Relaxed structures: Ia-3 Lu2O3(110) on F-43m ZnTe(110)

2 cells of Lu2O3(110) on 6 of ZnTe(110), with [001] along [1-1-1]; the film is strained by +2.9% and +2.9% in the plane and −2.3% along its normal. The learned potential PET-MAD placed the film on the substrate, for up to three pairs of terminations. DFT then relaxed up to 6 Å on each side of the interface, with the rest of the substrate held and the rest of the film rigid, and the same atoms of each slab alone.

The interface (80 Lu, 120 O, 54 Te and 54 Zn atoms), relaxed in r2SCAN+rVV10:
308
Lattice="8.606 6.0853 0 -8.606 12.1707 0 0 0 50.4" pbc="T T F"
Te -2.155 4.4 7.027
Te 2.148 4.4 7.027
Te -6.458 10.485 7.027
Te -2.155 10.485 7.027
Te 2.148 10.485 7.027
Te -2.155 16.57 7.027
Zn -0.005 5.62 7.755
Zn 4.298 5.62 7.755
Zn -4.308 11.705 7.755
Zn -0.005 11.705 7.755
Zn 4.298 11.705 7.755
Zn -0.005 17.79 7.755
Zn -2.153 3.059 9.288
Zn 2.15 3.059 9.288
Zn -6.456 9.144 9.288
Zn -2.153 9.144 9.288
Zn 2.15 9.144 9.288
Zn -2.153 15.23 9.288
Te -0.003 1.528 9.392
Te -4.306 7.614 9.392
Te -0.003 7.614 9.392
Te 4.3 7.613 9.392
Te -4.306 13.699 9.392
Te -0.003 13.699 9.392
Te -2.151 4.547 11.496
Te 2.152 4.547 11.496
Zn 0.001 6.075 11.539
Zn 4.304 6.075 11.539
Te -6.454 10.633 11.496
Te -2.151 10.633 11.496
Te 2.152 10.633 11.496
Zn -4.302 12.16 11.539
Zn 0.001 12.16 11.539
Zn 4.304 12.16 11.539
Te -2.151 16.718 11.496
Zn 0.001 18.245 11.539
Te 0 1.521 13.662
Zn -2.151 3.043 13.662
Zn 2.152 3.043 13.662
Te -4.303 7.607 13.662
Te 0 7.607 13.662
Te 4.303 7.607 13.662
Zn -6.454 9.128 13.662
Zn -2.151 9.128 13.662
Zn 2.151 9.128 13.662
Te -4.303 13.692 13.662
Te 0 13.692 13.662
Zn -2.152 15.213 13.662
Zn 0 0 15.814
Te -2.151 4.564 15.814
Te 2.151 4.564 15.814
Te 6.454 4.564 15.814
Zn -4.303 6.085 15.814
Zn 0 6.085 15.814
Zn 4.303 6.085 15.814
Te -6.455 10.649 15.814
Te -2.152 10.649 15.814
Te 2.151 10.649 15.814
Zn -4.303 12.171 15.814
Zn 0 12.171 15.814
Te 0 1.521 17.965
Zn -2.151 3.043 17.965
Zn 2.152 3.043 17.965
Te -4.303 7.607 17.965
Te 0 7.607 17.965
Te 4.303 7.607 17.965
Zn -6.454 9.128 17.965
Zn -2.151 9.128 17.965
Zn 2.151 9.128 17.965
Te -4.303 13.692 17.965
Te 0 13.692 17.965
Zn -2.152 15.213 17.965
Te 2.171 4.512 20.13
Te -2.153 4.594 20.071
Zn 4.332 6.022 20.05
Zn 0.03 6.057 20.08
Zn 8.587 6.078 20.101
Te -6.441 10.683 20.106
Te -2.165 10.686 20.085
Te 2.159 10.683 20.085
Zn 0.002 12.208 20.144
Zn -4.308 6.127 20.165
Zn -4.296 12.235 20.203
Te -2.134 16.671 20.159
Te 4.348 7.61 22.145
Te 0.003 7.701 22.122
Te -0.018 1.553 22.247
Zn -2.19 3.139 22.248
Zn -2.226 9.108 22.174
Zn 2.207 9.138 22.199
Zn 2.255 2.939 22.274
Zn -6.376 9.184 22.253
Te 0.047 13.742 22.313
Te -4.337 7.56 22.401
Zn -2.197 15.184 22.383
Te -4.256 13.581 22.504
Zn 4.317 5.644 23.779
Zn -0.042 5.787 23.814
Zn -0.045 17.785 23.83
Zn 0.117 11.693 23.913
Te 2.091 4.502 24.391
Te -2.189 4.573 24.392
Te -2.092 10.47 24.386
Te 2.217 10.351 24.468
Te -6.341 10.649 24.502
Te -2.182 16.59 24.636
Zn 4.08 12.242 24.708
Zn -4.099 12.112 24.922
O -4.723 6.816 26.496
O -3.72 12.514 26.744
Lu 0.744 9.05 27.017
O 5.043 9.412 27.016
O 0.674 2.074 27.119
Lu -7.945 12.078 27.083
Lu -1.503 2.544 27.219
O 3.602 3.602 27.162
Lu -5.869 8.66 27.153
O 0.669 11.303 27.188
Lu -1.43 11.626 27.233
Lu 2.736 5.535 27.266
O 7.265 6.358 27.323
O 1.048 6.922 27.25
Lu -3.145 5.411 27.399
O -1.235 13.701 27.384
Lu -3.219 14.635 27.397
O 1.039 16.038 27.427
O -1.174 4.583 27.512
O -1.205 9.373 27.454
O -4.555 9.613 28.415
Lu 2.175 2.543 28.526
O 4.045 6.581 28.489
O -6.583 12.423 28.638
O 2.014 9.369 28.65
Lu 2.121 11.62 28.651
Lu -0.165 5.858 28.793
O -2.161 6.839 28.791
Lu 4.171 8.79 28.82
Lu -4.475 11.831 28.805
O 1.96 13.803 28.847
Lu -0.193 14.903 28.774
O -2.132 15.954 28.787
O 1.828 4.748 28.958
Lu 6.14 5.953 29.071
Lu -2.458 8.988 29.074
O 4.244 11.089 29.1
O -2.362 11.303 29.116
O -4.249 13.983 29.135
O 6.28 8.224 29.165
O 1.127 2.181 30.439
Lu 2.927 6 30.448
Lu -5.688 9.028 30.408
O -1.228 4.725 30.491
O 1.095 11.314 30.451
O -1.217 13.827 30.482
Lu -3.049 5.984 30.636
O 0.803 6.851 30.598
Lu -7.401 12.049 30.636
Lu -3.045 15.095 30.636
O 0.819 15.934 30.569
O 7.641 6.279 30.685
Lu 1.195 8.99 30.65
O -0.985 9.349 30.697
Lu -1.039 2.537 30.845
O 4.932 5.103 30.793
O 3.323 8.118 30.796
O -3.682 8.162 30.796
O -5.259 11.156 30.752
Lu -1.08 11.657 30.853
O 4.153 11.206 32.072
O -4.453 14.249 32.072
O 2.205 4.938 32.155
Lu -0.006 5.548 32.165
O 2.205 14.066 32.155
Lu -0.006 14.675 32.165
O 5.977 8.022 32.292
O -2.629 11.065 32.292
Lu 2.014 2.729 32.386
Lu 6.315 5.772 32.388
Lu -2.291 8.814 32.388
Lu 2.014 11.857 32.386
O -1.95 6.56 32.484
O -1.95 15.688 32.484
Lu 4.033 9.04 32.608
O 1.822 9.651 32.618
Lu -4.573 12.082 32.608
O -6.784 12.694 32.618
O -0.126 3.382 32.7
O -0.126 12.51 32.7
Lu -3.517 5.979 33.935
Lu -3.517 15.107 33.935
O 7.696 6.441 33.981
O 0.696 6.466 33.991
O -0.91 9.483 33.981
O 0.696 15.594 33.991
O 5.001 5.262 34.096
O -3.605 8.305 34.096
Lu -1.513 2.519 34.156
Lu 2.819 5.584 34.157
O 3.243 7.744 34.215
Lu -5.787 8.626 34.157
O -5.363 10.786 34.215
Lu -1.513 11.647 34.156
O 2.941 3.28 34.322
O 5.25 9.899 34.33
O 2.941 12.408 34.322
O -3.356 12.941 34.33
Lu 1.086 8.607 34.375
Lu -7.52 11.65 34.375
O -0.237 3.534 35.611
O -0.237 12.662 35.611
Lu 6.488 5.572 35.7
O -2.281 6.322 35.691
Lu -2.118 8.615 35.7
O -2.281 15.45 35.691
O 2.16 9.887 35.828
O -6.446 12.929 35.828
Lu -0.138 5.772 35.925
Lu 4.167 8.812 35.924
Lu -4.439 11.855 35.924
Lu -0.138 14.9 35.925
O 6.171 7.74 36.02
O -2.434 10.782 36.02
Lu 1.844 2.927 36.148
Lu 1.844 12.055 36.148
O 2.003 5.222 36.158
O -0.038 8.01 36.239
O 2.003 14.35 36.158
O -0.038 17.138 36.239
Lu -1.359 2.935 37.472
O 5.387 5.219 37.527
O 3.078 7.732 37.518
O -3.219 8.262 37.527
O -5.528 10.774 37.518
Lu -1.359 12.063 37.472
O 5.087 9.886 37.632
O -3.519 12.928 37.632
Lu -3.096 5.959 37.693
Lu 1.24 9.024 37.694
Lu -7.366 12.066 37.694
Lu -3.096 15.087 37.693
O 3.329 3.239 37.754
O 3.329 12.367 37.754
O 0.634 2.061 37.868
O -0.969 5.075 37.86
Lu 3.24 5.564 37.913
Lu -5.366 8.607 37.913
O 0.634 11.189 37.868
O -0.969 14.203 37.86
O -0.135 8.149 39.146
O -0.135 17.277 39.146
O 6.522 7.99 39.237
O -2.084 11.032 39.237
Lu 4.311 8.582 39.26
Lu -4.295 11.625 39.26
O 1.672 4.974 39.397
O 1.672 14.102 39.397
Lu 2.022 2.737 39.474
Lu 6.311 5.769 39.454
Lu -2.296 8.812 39.454
Lu 2.022 11.865 39.474
O 2.368 9.613 39.552
O -6.238 12.656 39.552
Lu -0.276 6.018 39.668
O -2.497 6.601 39.733
Lu -0.276 15.146 39.668
O -2.497 15.729 39.733
O 4.164 6.403 39.812
O -4.442 9.446 39.812
O 3.403 3.391 41.136
Lu 0.837 9.058 41.065
O 5.039 9.54 41.075
Lu -7.769 12.101 41.065
O 3.403 12.519 41.136
O -3.567 12.583 41.075
O 0.714 2.191 41.155
O 0.714 11.319 41.155
Lu -1.45 2.55 41.294
Lu -1.45 11.678 41.294
O -1.068 4.759 41.378
Lu 2.782 5.535 41.401
O 7.239 6.344 41.373
Lu -5.824 8.578 41.401
O -1.367 9.386 41.373
O -1.068 13.887 41.378
O 0.94 6.843 41.455
O 0.94 15.971 41.455
Lu -3.182 5.65 41.686
Lu -3.182 14.778 41.686
O 4.124 6.572 42.714
O 2.097 9.391 42.728
O -4.482 9.614 42.714
O -6.509 12.434 42.728
Lu 2.284 2.484 42.759
Lu 2.284 11.612 42.759
Lu -0.112 5.794 42.896
Lu 4.221 8.883 42.917
Lu -4.385 11.925 42.917
Lu -0.112 14.922 42.896
O -1.959 6.973 43.038
O -1.959 16.101 43.038
O 1.568 4.517 43.069
Lu 6.093 6.063 43.07
Lu -2.513 9.106 43.07
O 1.568 13.645 43.069
O 6.344 8.185 43.242
O -2.262 11.228 43.242
O 4.245 10.995 43.329
O -4.361 14.038 43.329

The strained slab of Ia-3 Lu2O3(110) alone (80 Lu and 120 O atoms), relaxed in r2SCAN+rVV10:
200
Lattice="8.606 6.0853 0 -8.606 12.1707 0 0 0 30.24" pbc="T T F"
O 5.049 9.377 6.971
O -3.557 12.42 6.971
O 0.661 2.062 7.13
O 3.574 3.562 7.057
Lu 0.646 9.04 7.107
O 0.661 11.19 7.13
Lu -7.96 12.082 7.107
O 3.574 12.69 7.057
O 1.068 6.89 7.232
O 1.068 16.018 7.232
Lu -1.518 2.534 7.276
Lu 2.744 5.5 7.275
O 7.254 6.331 7.332
Lu -5.861 8.543 7.275
O -1.352 9.374 7.332
Lu -1.518 11.662 7.276
O -1.198 4.598 7.398
Lu -3.252 5.394 7.424
O -1.198 13.726 7.398
Lu -3.252 14.522 7.424
Lu 2.176 2.52 8.539
O 4.044 6.533 8.496
O -4.562 9.575 8.496
Lu 2.176 11.648 8.539
O 2.005 9.349 8.656
O -6.601 12.392 8.656
Lu -0.189 5.807 8.765
O -2.159 6.814 8.792
Lu 4.157 8.764 8.82
Lu -4.449 11.806 8.82
Lu -0.189 14.935 8.765
O -2.159 15.943 8.792
O 1.84 4.716 8.947
O 1.84 13.844 8.947
Lu 6.134 5.923 9.091
Lu -2.472 8.966 9.091
O 6.275 8.216 9.184
O 4.301 10.959 9.175
O -2.332 11.258 9.184
O -4.305 14.002 9.175
O 1.132 2.179 10.451
O -1.202 4.704 10.482
Lu 2.921 5.991 10.456
Lu -5.685 9.034 10.456
O 1.132 11.307 10.451
O -1.202 13.832 10.482
O 0.812 6.83 10.586
O 0.812 15.958 10.586
Lu -3.036 5.961 10.651
O 7.644 6.277 10.696
Lu 1.217 9 10.663
O -0.962 9.319 10.696
Lu -7.389 12.043 10.663
Lu -3.036 15.089 10.651
O 4.937 5.099 10.818
O -3.669 8.142 10.818
O 3.34 8.101 10.804
O -5.266 11.143 10.804
Lu -1.031 2.523 10.865
Lu -1.031 11.651 10.865
O 4.167 11.2 12.087
O -4.439 14.243 12.087
O 2.219 4.932 12.17
Lu 0.008 5.542 12.18
O 2.219 14.06 12.17
Lu 0.008 14.67 12.18
O 5.992 8.016 12.307
O -2.614 11.059 12.307
Lu 2.028 2.723 12.401
Lu 6.329 5.766 12.403
Lu -2.277 8.809 12.403
Lu 2.028 11.851 12.401
O -1.936 6.554 12.499
O -1.936 15.682 12.499
Lu 4.048 9.034 12.623
O 1.836 9.645 12.633
Lu -4.558 12.077 12.623
O -6.77 12.688 12.633
O -0.112 3.377 12.716
O -0.112 12.505 12.716
Lu -3.503 5.973 13.95
O 7.71 6.435 13.996
O 0.71 6.46 14.006
O -0.895 9.478 13.996
Lu -3.503 15.101 13.95
O 0.71 15.588 14.006
O 5.015 5.257 14.111
O -3.591 8.299 14.111
Lu -1.498 2.513 14.171
Lu 2.833 5.578 14.172
O 3.257 7.738 14.23
Lu -5.773 8.621 14.172
O -5.349 10.781 14.23
Lu -1.498 11.641 14.171
O 2.955 3.275 14.337
O 5.265 9.893 14.345
O 2.955 12.403 14.337
O -3.341 12.935 14.345
Lu 1.1 8.601 14.39
Lu -7.506 11.644 14.39
O -0.223 3.528 15.626
O -0.223 12.656 15.626
Lu 6.502 5.566 15.715
O -2.267 6.316 15.706
Lu -2.104 8.609 15.715
O -2.267 15.444 15.706
O 2.175 9.881 15.843
O -6.431 12.924 15.843
Lu -0.124 5.766 15.94
Lu 4.181 8.807 15.939
Lu -4.425 11.849 15.939
Lu -0.124 14.894 15.94
O 6.186 7.734 16.035
O -2.42 10.777 16.035
Lu 1.859 2.921 16.163
O 2.017 5.216 16.173
Lu 1.859 12.049 16.163
O 2.017 14.345 16.173
O -0.024 8.005 16.254
O -0.024 17.133 16.254
Lu -1.345 2.929 17.487
O 5.401 5.213 17.542
O 3.092 7.726 17.533
O -3.205 8.256 17.542
O -5.514 10.769 17.533
Lu -1.345 12.057 17.487
O 5.101 9.88 17.647
O -3.505 12.923 17.647
Lu -3.082 5.954 17.708
Lu 1.255 9.018 17.709
Lu -7.351 12.061 17.709
Lu -3.082 15.082 17.708
O 3.343 3.234 17.769
O 3.343 12.362 17.769
O 0.648 2.056 17.883
O -0.955 5.069 17.875
Lu 3.254 5.558 17.928
Lu -5.352 8.601 17.928
O 0.648 11.184 17.883
O -0.955 14.197 17.875
O -0.121 8.144 19.161
O -0.121 17.272 19.161
O 6.537 7.984 19.252
Lu 4.325 8.576 19.275
O -2.069 11.027 19.252
Lu -4.281 11.619 19.275
O 1.687 4.968 19.412
O 1.687 14.096 19.412
Lu 2.036 2.731 19.489
Lu 6.325 5.764 19.469
Lu -2.281 8.806 19.469
Lu 2.036 11.859 19.489
O 2.382 9.608 19.567
O -6.223 12.65 19.567
Lu -0.262 6.012 19.683
O -2.483 6.596 19.748
Lu -0.262 15.14 19.683
O -2.483 15.724 19.748
O 4.178 6.397 19.827
O -4.428 9.44 19.827
Lu 0.852 9.053 21.08
O 5.053 9.534 21.09
Lu -7.754 12.095 21.08
O -3.553 12.577 21.09
O 0.728 2.185 21.17
O 3.417 3.385 21.151
O 0.728 11.313 21.17
O 3.417 12.514 21.151
Lu -1.435 2.544 21.309
Lu -1.435 11.672 21.309
O -1.054 4.753 21.393
Lu 2.796 5.529 21.416
O 7.253 6.338 21.388
Lu -5.81 8.572 21.416
O -1.353 9.38 21.388
O -1.054 13.881 21.393
O 0.954 6.837 21.47
O 0.954 15.965 21.47
Lu -3.168 5.644 21.701
Lu -3.168 14.772 21.701
O 4.138 6.566 22.729
O 2.111 9.385 22.743
O -4.468 9.608 22.729
O -6.495 12.428 22.743
Lu 2.298 2.478 22.774
Lu 2.298 11.606 22.774
Lu -0.098 5.788 22.911
Lu 4.235 8.877 22.932
Lu -4.371 11.92 22.932
Lu -0.098 14.916 22.911
O 1.582 4.511 23.084
Lu 6.107 6.058 23.085
O -1.944 6.967 23.053
Lu -2.499 9.1 23.085
O 1.582 13.639 23.084
O -1.944 16.095 23.053
O 6.359 8.179 23.257
O 4.259 10.989 23.344
O -2.247 11.222 23.257
O -4.347 14.032 23.344

The strained slab of Ia-3 Lu2O3(110) alone (80 Lu and 120 O atoms), relaxed in r2SCAN+rVV10:
200
Lattice="8.606 6.0853 0 -8.606 12.1707 0 0 0 30.24" pbc="T T F"
O 8.201 6.304 7.048
O 1.656 6.538 6.977
O -0.405 9.346 7.048
O 1.656 15.666 6.977
Lu -0.166 2.324 7.216
O 4.345 3.881 7.247
O -4.261 6.923 7.247
Lu -0.166 11.452 7.216
O -0.729 4.468 7.292
O -0.729 13.596 7.292
Lu -2.578 5.657 7.396
Lu 1.692 8.629 7.374
Lu -6.914 11.671 7.374
Lu -2.578 14.784 7.396
Lu 3.62 5.909 7.538
Lu -4.986 8.952 7.538
O 1.786 1.82 7.585
O 3.789 8.126 7.573
O 1.786 10.948 7.585
O -4.817 11.169 7.573
Lu 0.485 5.798 8.615
Lu 0.485 14.926 8.615
O 4.978 10.685 8.805
O -3.628 13.728 8.805
O -1.319 2.033 8.891
Lu 3.136 2.855 8.889
O -1.62 6.682 8.899
O -1.319 11.161 8.891
Lu 3.136 11.983 8.889
O -1.62 15.809 8.899
Lu 7.364 5.851 8.982
Lu -1.241 8.894 8.982
O 2.513 5.004 9.13
O 5.196 6.216 9.104
O -3.41 9.259 9.104
O 2.513 14.132 9.13
O 0.858 7.991 9.19
Lu 5.08 8.456 9.205
O -7.748 11.033 9.19
Lu -3.526 11.499 9.205
O 1.742 1.991 10.447
O 1.742 11.119 10.447
O -0.215 4.822 10.517
O -0.215 13.95 10.517
Lu -2.415 5.407 10.577
Lu -2.415 14.535 10.577
O 3.547 7.902 10.699
O -5.059 10.945 10.699
Lu -0.397 2.618 10.797
O 4.229 3.419 10.835
Lu 3.893 5.652 10.779
O -4.377 6.461 10.835
Lu -4.713 8.695 10.78
Lu -0.397 11.746 10.797
O 8.007 6.494 11.008
Lu 1.601 8.939 10.996
O -0.599 9.537 11.008
Lu -7.005 11.982 10.996
O 6.048 9.362 11.081
O -2.558 12.405 11.081
Lu 2.672 2.827 12.311
Lu 2.672 11.955 12.311
O 5.277 6.328 12.356
O -1.73 6.356 12.365
O -3.329 9.371 12.356
O -1.73 15.484 12.365
O 2.577 5.152 12.471
Lu 0.4 5.473 12.531
Lu 4.672 8.491 12.532
Lu -3.934 11.534 12.532
O 2.577 14.28 12.471
Lu 0.4 14.601 12.531
O 0.823 7.637 12.592
O 0.823 16.765 12.592
O 0.525 3.172 12.698
O 2.832 9.785 12.706
O 0.525 12.3 12.698
O -5.774 12.827 12.706
Lu 7.267 5.452 12.751
Lu -1.339 8.495 12.751
O 5.946 9.515 13.985
O -2.66 12.558 13.985
O 3.9 3.177 14.068
Lu 4.061 5.465 14.078
Lu -4.545 8.507 14.078
O 3.9 12.305 14.068
O -0.266 0.648 14.205
O -0.266 9.776 14.205
Lu -2.561 5.663 14.299
Lu 1.743 8.708 14.301
Lu -6.863 11.751 14.301
Lu -2.561 14.791 14.299
O 3.755 7.635 14.397
O -4.851 10.678 14.397
Lu -0.578 2.82 14.521
O -0.417 5.109 14.531
Lu -0.577 11.948 14.521
O -0.417 14.237 14.531
O 6.143 4.856 14.614
O -2.463 7.899 14.614
Lu 4.825 8.919 15.848
Lu -3.781 11.962 15.848
O 2.961 5.109 15.904
O 0.652 7.629 15.894
O -5.645 8.152 15.904
O 0.652 16.757 15.894
O 2.661 9.777 16.01
O -5.945 12.82 16.01
Lu 3.086 2.813 16.07
O 0.908 3.134 16.128
Lu 7.419 5.875 16.069
Lu -1.187 8.918 16.069
Lu 3.086 11.941 16.07
O 0.908 12.262 16.128
O -3.39 4.973 16.235
O 6.813 8.044 16.243
O -1.793 11.087 16.243
O -3.39 14.101 16.235
Lu 0.813 5.455 16.288
Lu 0.813 14.583 16.288
O 6.037 5.012 17.524
O -2.569 8.054 17.524
O 4.09 7.868 17.604
Lu 1.874 8.479 17.613
O -4.516 10.91 17.604
Lu -6.732 11.521 17.613
O -0.752 4.869 17.741
O -0.752 13.997 17.741
Lu -0.408 2.619 17.837
Lu 3.894 5.664 17.838
Lu -4.712 8.707 17.838
Lu -0.408 11.746 17.837
O -0.065 0.371 17.933
O -0.065 9.499 17.933
O 3.698 3.462 18.071
Lu -2.691 5.889 18.061
O 3.698 12.59 18.071
Lu -2.691 15.017 18.061
O 1.75 6.316 18.152
O 1.75 15.444 18.152
O 1.001 3.296 19.434
Lu 6.956 5.86 19.405
Lu -1.65 8.903 19.405
O 2.576 9.421 19.446
O 1.001 12.425 19.434
O -6.03 12.464 19.446
Lu 0.359 5.472 19.62
O 6.883 8.201 19.564
Lu 4.705 8.514 19.599
O -1.723 11.244 19.564
Lu -3.901 11.557 19.599
Lu 0.359 14.6 19.62
O 5.122 10.683 19.67
O -3.484 13.726 19.67
Lu 3.002 2.404 19.812
O 4.784 6.197 19.819
O -1.475 6.731 19.783
O -3.822 9.239 19.819
Lu 3.002 11.532 19.812
O -1.475 15.859 19.783
O 8.248 6.252 21.1
O 1.63 6.55 21.096
O -0.358 9.294 21.1
O 1.63 15.678 21.096
Lu -0.214 2.468 21.192
Lu -0.214 11.596 21.192
O 4.089 3.678 21.337
O -4.517 6.721 21.337
O -0.514 4.612 21.489
Lu -2.491 5.617 21.543
Lu 1.773 8.754 21.474
Lu -6.833 11.797 21.474
O -0.514 13.74 21.489
Lu -2.491 14.745 21.543
O 3.937 8.188 21.626
O -4.669 11.23 21.626
O 1.875 1.863 21.785
Lu 3.758 5.867 21.767
Lu -4.848 8.909 21.767
O 1.875 10.991 21.785
Lu 0.586 6.041 22.889
O -1.476 6.827 22.917
Lu 0.586 15.169 22.889
O -1.476 15.956 22.917
O -1.314 2.086 22.976
Lu 3.173 2.885 23.03
Lu 7.445 5.868 23.039
Lu -1.161 8.911 23.039
O -1.314 11.214 22.976
Lu 3.173 12.013 23.03
O 4.851 10.641 23.112
O -3.755 13.684 23.112
O 5.265 6.328 23.192
Lu 5.28 8.49 23.208
O -3.341 9.371 23.192
Lu -3.326 11.533 23.208
O 2.354 4.826 23.276
O 0.907 8.146 23.343
O -7.7 11.188 23.343
O 2.354 13.954 23.276
